Relaxed crystal structures

K2SnTe2 (Cmc21), relaxed in r2SCAN+rVV10:
{"group": "Cmc2_1", "cell": {"a": 4.496, "b": 23.238, "c": 7.281}, "sites": [["K", "4a", 0, 0.0257, 0], ["K", "4a", 0, 0.1932, 0.2477], ["Sn", "4a", 0, 0.3938, 0.1966], ["Te", "4a", 0, 0.1877, 0.7401], ["Te", "4a", 0, 0.4192, 0.8164]]}
